Relaxed structures from a DFT study of the reaction BCl3(g) → BCl2* + Cl* (dissociative adsorption; BCl2 goes to the Ge atom and Cl to the Si atom) at the two atoms of one dimer (bare Si and bare Ge) on otherwise H-covered Si(001)-2×1

They can include metastable forms and reference structures, such as a clean host or a free molecule. Learned potentials proposed many of the starting structures, and made any amorphous part.

A slab (BCl3GeH46Si111), relaxed in r2SCAN+rVV10 with the first 64 atoms held:
162
Lattice="15.3748 0 0 0 15.3748 0 0 0 25" pbc="T T F"
H 1.922 0.789 6
H 5.766 0.789 6
H 9.609 0.789 6
H 13.453 0.789 6
H 1.922 3.055 6
H 5.766 3.055 6
H 9.609 3.055 6
H 13.453 3.055 6
H 1.922 4.633 6
H 5.766 4.633 6
H 9.609 4.633 6
H 13.453 4.633 6
H 1.922 6.899 6
H 5.766 6.899 6
H 9.609 6.899 6
H 13.453 6.899 6
H 1.922 8.476 6
H 5.766 8.476 6
H 9.609 8.476 6
H 13.453 8.476 6
H 1.922 10.742 6
H 5.766 10.742 6
H 9.609 10.742 6
H 13.453 10.742 6
H 1.922 12.32 6
H 5.766 12.32 6
H 9.609 12.32 6
H 13.453 12.32 6
H 1.922 14.586 6
H 5.766 14.586 6
H 9.609 14.586 6
H 13.453 14.586 6
Si 1.922 1.922 6.968
Si 5.766 1.922 6.968
Si 9.609 1.922 6.968
Si 13.453 1.922 6.968
Si 1.922 5.766 6.968
Si 5.766 5.766 6.968
Si 9.609 5.766 6.968
Si 13.453 5.766 6.968
Si 1.922 9.609 6.968
Si 5.766 9.609 6.968
Si 9.609 9.609 6.968
Si 13.453 9.609 6.968
Si 1.922 13.453 6.968
Si 5.766 13.453 6.968
Si 9.609 13.453 6.968
Si 13.453 13.453 6.968
Si 0 1.922 8.327
Si 3.844 1.922 8.327
Si 7.687 1.922 8.327
Si 11.531 1.922 8.327
Si 0 5.766 8.327
Si 3.844 5.766 8.327
Si 7.687 5.766 8.327
Si 11.531 5.766 8.327
Si 0 9.609 8.327
Si 3.844 9.609 8.327
Si 7.687 9.609 8.327
Si 11.531 9.609 8.327
Si 0 13.453 8.327
Si 3.844 13.453 8.327
Si 7.687 13.453 8.327
Si 11.531 13.453 8.327
Si 3.874 0 9.681
Si 7.655 0 9.681
Si 11.571 0 9.679
Si 15.343 0 9.684
Si 3.876 3.844 9.684
Si 7.653 3.844 9.683
Si 11.564 3.845 9.685
Si 15.345 3.843 9.682
Si 3.877 7.687 9.687
Si 7.655 7.687 9.689
Si 11.559 7.687 9.69
Si 15.34 7.687 9.687
Si 3.876 11.53 9.684
Si 7.653 11.531 9.683
Si 11.564 11.529 9.685
Si 15.345 11.532 9.682
Si 9.617 0 10.943
Si 1.923 0 10.959
Si 1.922 3.844 10.96
Si 9.607 3.845 10.956
Si 1.921 7.687 10.96
Si 9.605 7.687 10.974
Si 1.922 11.53 10.96
Si 9.607 11.53 10.957
Si 5.762 0 11.117
Si 13.455 0 11.126
Si 5.764 3.845 11.124
Si 13.457 3.84 11.122
Si 5.767 7.687 11.133
Si 13.449 7.687 11.13
Si 5.764 11.53 11.124
Si 13.457 11.535 11.122
Si 1.923 1.922 12.275
Si 9.618 1.917 12.259
Si 1.92 5.766 12.277
Si 9.595 5.76 12.289
Si 1.921 9.609 12.277
Si 9.596 9.615 12.289
Si 1.923 13.453 12.275
Si 9.618 13.458 12.259
Si 5.762 1.919 12.518
Si 13.456 1.921 12.529
Si 5.763 5.762 12.534
Si 13.463 5.759 12.525
Si 5.764 9.612 12.534
Si 13.463 9.616 12.526
Si 5.762 13.456 12.518
Si 13.456 13.454 12.529
Si 7.8 1.911 13.736
Si 7.8 13.463 13.736
Si 0.112 1.922 13.769
Si 3.736 1.922 13.767
Si 11.421 1.916 13.764
Si 7.784 5.748 13.796
Si 11.43 5.706 13.755
Si 0.112 5.765 13.776
Si 3.732 5.765 13.771
Si 0.113 9.609 13.775
Si 3.732 9.609 13.771
Si 7.784 9.626 13.796
Si 11.43 9.669 13.756
Si 0.112 13.453 13.769
Si 3.736 13.453 13.767
Si 11.421 13.459 13.764
Ge 10.797 7.687 14.942
Si 0.72 0 14.988
Si 3.129 0 14.987
Si 8.401 0 14.97
Si 10.809 0 14.982
Si 0.719 3.841 14.992
Si 3.128 3.842 14.99
Si 8.395 3.806 14.988
Si 10.803 3.817 15.005
Si 0.717 7.687 14.997
Si 3.127 7.687 14.992
Si 8.328 7.687 15.023
Si 0.72 11.533 14.992
Si 3.128 11.533 14.99
Si 8.395 11.568 14.988
Si 10.803 11.558 15.006
H 0.185 0 16.382
H 3.665 0 16.38
H 7.854 -0.001 16.359
H 11.342 0 16.377
H 7.838 3.713 16.364
H 0.183 3.84 16.385
H 3.667 3.842 16.382
H 11.349 3.825 16.393
H 0.183 7.687 16.39
H 3.669 7.687 16.383
H 0.184 11.534 16.385
H 3.667 11.533 16.382
H 11.348 11.551 16.393
H 7.836 11.661 16.363
B 8.008 7.689 17.008
Cl 11.587 7.686 16.993
Cl 7.893 6.193 17.9
Cl 7.945 9.187 17.903

A slab (BCl3GeH46Si111), relaxed in r2SCAN+rVV10 with the first 64 atoms held:
162
Lattice="15.3748 0 0 0 15.3748 0 0 0 25" pbc="T T F"
H 1.922 0.789 6
H 5.766 0.789 6
H 9.609 0.789 6
H 13.453 0.789 6
H 1.922 3.055 6
H 5.766 3.055 6
H 9.609 3.055 6
H 13.453 3.055 6
H 1.922 4.633 6
H 5.766 4.633 6
H 9.609 4.633 6
H 13.453 4.633 6
H 1.922 6.899 6
H 5.766 6.899 6
H 9.609 6.899 6
H 13.453 6.899 6
H 1.922 8.476 6
H 5.766 8.476 6
H 9.609 8.476 6
H 13.453 8.476 6
H 1.922 10.742 6
H 5.766 10.742 6
H 9.609 10.742 6
H 13.453 10.742 6
H 1.922 12.32 6
H 5.766 12.32 6
H 9.609 12.32 6
H 13.453 12.32 6
H 1.922 14.586 6
H 5.766 14.586 6
H 9.609 14.586 6
H 13.453 14.586 6
Si 1.922 1.922 6.968
Si 5.766 1.922 6.968
Si 9.609 1.922 6.968
Si 13.453 1.922 6.968
Si 1.922 5.766 6.968
Si 5.766 5.766 6.968
Si 9.609 5.766 6.968
Si 13.453 5.766 6.968
Si 1.922 9.609 6.968
Si 5.766 9.609 6.968
Si 9.609 9.609 6.968
Si 13.453 9.609 6.968
Si 1.922 13.453 6.968
Si 5.766 13.453 6.968
Si 9.609 13.453 6.968
Si 13.453 13.453 6.968
Si 0 1.922 8.327
Si 3.844 1.922 8.327
Si 7.687 1.922 8.327
Si 11.531 1.922 8.327
Si 0 5.766 8.327
Si 3.844 5.766 8.327
Si 7.687 5.766 8.327
Si 11.531 5.766 8.327
Si 0 9.609 8.327
Si 3.844 9.609 8.327
Si 7.687 9.609 8.327
Si 11.531 9.609 8.327
Si 0 13.453 8.327
Si 3.844 13.453 8.327
Si 7.687 13.453 8.327
Si 11.531 13.453 8.327
Si 3.876 0 9.685
Si 7.653 0 9.683
Si 11.564 0 9.684
Si 15.343 0 9.684
Si 3.874 3.843 9.682
Si 7.653 3.844 9.683
Si 11.564 3.844 9.685
Si 15.341 3.844 9.684
Si 3.876 7.687 9.684
Si 7.657 7.687 9.685
Si 11.567 7.687 9.684
Si 15.343 7.687 9.685
Si 3.874 11.531 9.683
Si 7.653 11.532 9.682
Si 11.565 11.531 9.685
Si 15.343 11.532 9.683
Si 1.922 -0.001 10.959
Si 9.607 0 10.956
Si 1.921 3.843 10.959
Si 9.607 3.843 10.957
Si 1.923 7.688 10.961
Si 9.613 7.688 10.959
Si 1.921 11.529 10.96
Si 9.607 11.533 10.955
Si 5.766 -0.001 11.127
Si 13.454 0 11.125
Si 5.763 3.839 11.121
Si 13.453 3.845 11.128
Si 5.767 7.687 11.125
Si 13.454 7.688 11.129
Si 5.764 11.534 11.122
Si 13.456 11.533 11.125
Si 1.921 1.921 12.275
Si 9.606 1.921 12.272
Si 1.924 5.764 12.275
Si 9.612 5.766 12.275
Si 1.923 9.609 12.279
Si 9.619 9.612 12.271
Si 1.922 13.452 12.275
Si 9.608 13.454 12.272
Si 5.765 1.921 12.529
Si 13.455 1.921 12.526
Si 5.759 5.759 12.52
Si 13.458 5.766 12.533
Si 5.762 9.612 12.521
Si 13.463 9.613 12.528
Si 5.765 13.452 12.528
Si 13.455 13.454 12.527
Si 0.11 1.921 13.769
Si 3.734 1.921 13.768
Si 7.797 1.922 13.77
Si 11.421 1.918 13.76
Si 7.789 5.743 13.758
Si 11.423 5.743 13.767
Si 0.114 5.765 13.772
Si 3.736 5.763 13.769
Si 0.113 9.606 13.778
Si 3.738 9.61 13.77
Si 7.795 9.623 13.754
Si 11.432 9.636 13.758
Si 0.11 13.451 13.77
Si 3.734 13.452 13.769
Si 7.797 13.45 13.768
Si 11.422 13.46 13.763
Si 0.718 -0.001 14.988
Si 3.126 -0.001 14.988
Si 10.813 0.002 14.985
Si 0.719 3.842 14.99
Si 3.128 3.842 14.99
Si 8.41 3.838 14.999
Si 10.818 3.829 14.994
Si 0.733 7.684 14.992
Si 3.139 7.686 14.989
Si 8.369 7.682 14.951
Ge 10.824 7.704 15.03
Si 0.719 11.531 14.993
Si 3.128 11.531 14.991
Si 8.41 11.531 14.992
Si 10.818 11.544 14.988
Si 8.405 15.373 14.987
H 0.183 -0.001 16.382
H 3.663 0 16.381
H 11.352 0.004 16.377
H 0.182 3.842 16.383
H 3.664 3.842 16.383
H 7.867 3.845 16.388
H 11.367 3.809 16.38
H 0.217 7.672 16.392
H 3.674 7.685 16.382
H 0.183 11.532 16.387
H 3.665 11.533 16.384
H 7.869 11.525 16.382
H 11.352 11.551 16.382
H 7.871 15.373 16.381
Cl 7.548 7.698 16.866
B 11.575 7.653 16.934
Cl 12.853 8.75 17.4
Cl 10.974 6.497 18.091

A slab (BCl3GeH46Si111), relaxed in r2SCAN+rVV10 with the first 64 atoms held:
162
Lattice="15.3748 0 0 0 15.3748 0 0 0 25" pbc="T T F"
H 1.922 0.789 6
H 5.766 0.789 6
H 9.609 0.789 6
H 13.453 0.789 6
H 1.922 3.055 6
H 5.766 3.055 6
H 9.609 3.055 6
H 13.453 3.055 6
H 1.922 4.633 6
H 5.766 4.633 6
H 9.609 4.633 6
H 13.453 4.633 6
H 1.922 6.899 6
H 5.766 6.899 6
H 9.609 6.899 6
H 13.453 6.899 6
H 1.922 8.476 6
H 5.766 8.476 6
H 9.609 8.476 6
H 13.453 8.476 6
H 1.922 10.742 6
H 5.766 10.742 6
H 9.609 10.742 6
H 13.453 10.742 6
H 1.922 12.32 6
H 5.766 12.32 6
H 9.609 12.32 6
H 13.453 12.32 6
H 1.922 14.586 6
H 5.766 14.586 6
H 9.609 14.586 6
H 13.453 14.586 6
Si 1.922 1.922 6.968
Si 5.766 1.922 6.968
Si 9.609 1.922 6.968
Si 13.453 1.922 6.968
Si 1.922 5.766 6.968
Si 5.766 5.766 6.968
Si 9.609 5.766 6.968
Si 13.453 5.766 6.968
Si 1.922 9.609 6.968
Si 5.766 9.609 6.968
Si 9.609 9.609 6.968
Si 13.453 9.609 6.968
Si 1.922 13.453 6.968
Si 5.766 13.453 6.968
Si 9.609 13.453 6.968
Si 13.453 13.453 6.968
Si 0 1.922 8.327
Si 3.844 1.922 8.327
Si 7.687 1.922 8.327
Si 11.531 1.922 8.327
Si 0 5.766 8.327
Si 3.844 5.766 8.327
Si 7.687 5.766 8.327
Si 11.531 5.766 8.327
Si 0 9.609 8.327
Si 3.844 9.609 8.327
Si 7.687 9.609 8.327
Si 11.531 9.609 8.327
Si 0 13.453 8.327
Si 3.844 13.453 8.327
Si 7.687 13.453 8.327
Si 11.531 13.453 8.327
Si 3.877 0 9.685
Si 7.653 0 9.683
Si 11.564 0 9.684
Si 15.343 0 9.683
Si 3.874 3.843 9.683
Si 7.653 3.843 9.682
Si 11.565 3.844 9.684
Si 15.343 3.843 9.683
Si 3.876 7.687 9.684
Si 7.657 7.688 9.686
Si 11.567 7.688 9.684
Si 15.343 7.688 9.686
Si 3.874 11.532 9.682
Si 7.653 11.531 9.683
Si 11.564 11.531 9.685
Si 15.342 11.531 9.684
Si 1.922 0.001 10.959
Si 9.607 0 10.956
Si 1.921 3.845 10.96
Si 9.608 3.842 10.955
Si 1.922 7.687 10.961
Si 9.613 7.687 10.959
Si 1.921 11.532 10.959
Si 9.607 11.532 10.957
Si 5.766 0.001 11.127
Si 13.454 0 11.125
Si 5.764 3.841 11.122
Si 13.456 3.842 11.125
Si 5.766 7.688 11.125
Si 13.454 7.686 11.129
Si 5.763 11.536 11.122
Si 13.453 11.53 11.127
Si 1.922 1.923 12.275
Si 9.608 1.921 12.272
Si 1.923 5.766 12.279
Si 9.618 5.763 12.272
Si 1.924 9.61 12.275
Si 9.612 9.609 12.276
Si 1.922 13.454 12.274
Si 9.606 13.454 12.272
Si 5.765 1.923 12.528
Si 13.455 1.921 12.527
Si 5.761 5.763 12.521
Si 13.462 5.762 12.528
Si 5.759 9.615 12.52
Si 13.458 9.608 12.533
Si 5.765 13.454 12.529
Si 13.455 13.453 12.526
Si 0.11 1.923 13.77
Si 3.734 1.923 13.769
Si 7.797 1.924 13.768
Si 11.422 1.915 13.763
Si 11.432 5.739 13.758
Si 0.113 5.768 13.777
Si 3.737 5.765 13.77
Si 7.795 5.752 13.754
Si 0.114 9.61 13.772
Si 3.736 9.612 13.769
Si 7.789 9.631 13.758
Si 11.424 9.632 13.768
Si 0.11 13.454 13.769
Si 3.734 13.454 13.768
Si 7.797 13.453 13.77
Si 11.421 13.456 13.759
Si 0.718 0.001 14.988
Si 3.127 0.001 14.988
Si 8.406 0.002 14.987
Si 0.719 3.844 14.993
Si 3.128 3.844 14.991
Si 8.41 3.843 14.992
Si 10.818 3.83 14.988
Si 0.731 7.691 14.992
Si 3.139 7.689 14.989
Si 8.37 7.693 14.952
Ge 10.825 7.671 15.03
Si 0.719 11.533 14.99
Si 3.128 11.533 14.99
Si 8.41 11.537 14.999
Si 10.819 11.547 14.994
Si 10.814 15.372 14.984
H 0.183 0 16.382
H 3.662 0 16.381
H 7.871 0.001 16.381
H 0.183 3.841 16.387
H 3.665 3.843 16.384
H 7.869 3.849 16.382
H 11.351 3.824 16.382
H 0.215 7.7 16.391
H 3.673 7.691 16.382
H 0.183 11.533 16.383
H 3.665 11.533 16.383
H 7.867 11.529 16.388
H 11.368 11.569 16.38
H 11.353 15.371 16.377
Cl 7.55 7.678 16.867
B 11.572 7.724 16.935
Cl 12.852 6.629 17.403
Cl 10.966 8.879 18.09
